Relaxed structures from a DFT study of In on Cu's site in Cu (Fm-3m)

They can include metastable forms and reference structures, such as a clean host or a free molecule. Learned potentials proposed many of the starting structures, and made any amorphous part.

A periodic cell (Cu107In), relaxed in PBEsol:
108
Lattice="0 0 10.6901 10.6901 0 0 0 10.6901 0" pbc="T T T"
Cu 1.779 0.003 1.782
Cu 5.286 0.003 1.835
Cu 8.964 0.003 1.835
Cu 0.012 1.796 1.788
Cu 3.547 1.795 1.788
Cu 7.124 1.842 1.835
Cu 1.78 3.572 1.784
Cu 5.332 3.58 1.788
Cu 8.916 3.581 1.788
Cu 0.003 5.348 1.784
Cu 3.555 5.348 1.784
Cu 7.124 5.349 1.782
Cu 1.779 7.125 1.784
Cu 5.332 7.116 1.789
Cu 8.916 7.116 1.788
Cu 0.012 8.901 1.788
Cu 3.547 8.902 1.788
Cu 7.124 8.855 1.835
Cu 0.015 0.003 3.577
Cu 3.544 0.003 3.577
Cu 7.124 0.003 3.564
Cu 1.779 1.79 3.565
Cu 5.332 1.795 3.574
Cu 8.917 1.795 3.574
Cu 0.004 3.572 3.565
Cu 3.556 3.572 3.565
Cu 7.125 3.584 3.577
Cu 1.78 5.348 3.563
Cu 5.337 5.348 3.566
Cu 8.912 5.348 3.566
Cu 0.004 7.124 3.565
Cu 3.556 7.124 3.566
Cu 7.125 7.113 3.577
Cu 1.78 8.906 3.565
Cu 5.332 8.901 3.574
Cu 8.916 8.901 3.574
Cu 1.779 0.003 5.341
Cu 5.339 0.003 5.342
Cu 8.91 0.003 5.342
Cu 0.003 1.791 5.341
Cu 3.555 1.791 5.342
Cu 7.125 1.789 5.342
Cu 1.779 3.57 5.342
Cu 5.337 3.573 5.342
Cu 8.912 3.572 5.341
Cu 0.001 5.348 5.341
Cu 3.558 5.348 5.342
Cu 7.125 5.348 5.341
Cu 1.779 7.127 5.341
Cu 5.337 7.124 5.341
Cu 8.912 7.124 5.341
Cu 0.004 8.906 5.341
Cu 3.555 8.906 5.342
Cu 7.125 8.908 5.341
Cu 0.016 0.003 7.105
Cu 3.543 0.003 7.106
Cu 7.124 0.004 7.119
Cu 1.779 1.791 7.117
Cu 5.332 1.796 7.109
Cu 8.917 1.796 7.109
Cu 0.003 3.573 7.117
Cu 3.556 3.572 7.118
Cu 7.125 3.585 7.106
Cu 1.779 5.348 7.12
Cu 5.337 5.348 7.117
Cu 8.912 5.348 7.117
Cu 0.003 7.124 7.117
Cu 3.555 7.125 7.117
Cu 7.125 7.112 7.105
Cu 1.779 8.906 7.118
Cu 5.332 8.901 7.109
Cu 8.917 8.901 7.109
Cu 5.284 0.004 8.846
Cu 8.965 0.003 8.846
Cu 7.124 1.844 8.847
Cu 7.125 8.853 8.846
Cu 1.779 0.003 8.901
Cu 0.012 1.796 8.894
Cu 3.547 1.795 8.895
Cu 1.779 3.572 8.899
Cu 5.332 3.581 8.895
Cu 8.917 3.581 8.894
Cu 0.003 5.348 8.899
Cu 3.555 5.348 8.899
Cu 7.125 5.349 8.901
Cu 1.779 7.124 8.899
Cu 5.332 7.116 8.894
Cu 8.917 7.116 8.895
Cu 0.012 8.901 8.895
Cu 3.547 8.901 8.894
Cu 0.002 0.003 10.687
Cu 3.556 0.003 10.687
In 7.125 0.002 10.684
Cu 1.779 1.789 10.687
Cu 5.285 1.842 10.686
Cu 8.964 1.843 10.686
Cu 0.015 3.584 10.687
Cu 3.544 3.584 10.687
Cu 7.124 3.571 10.686
Cu 1.78 5.348 10.687
Cu 5.339 5.349 10.687
Cu 8.91 5.349 10.687
Cu 0.015 7.113 10.687
Cu 3.544 7.113 10.687
Cu 7.124 7.126 10.687
Cu 1.779 8.908 10.687
Cu 5.285 8.854 10.686
Cu 8.964 8.854 10.686
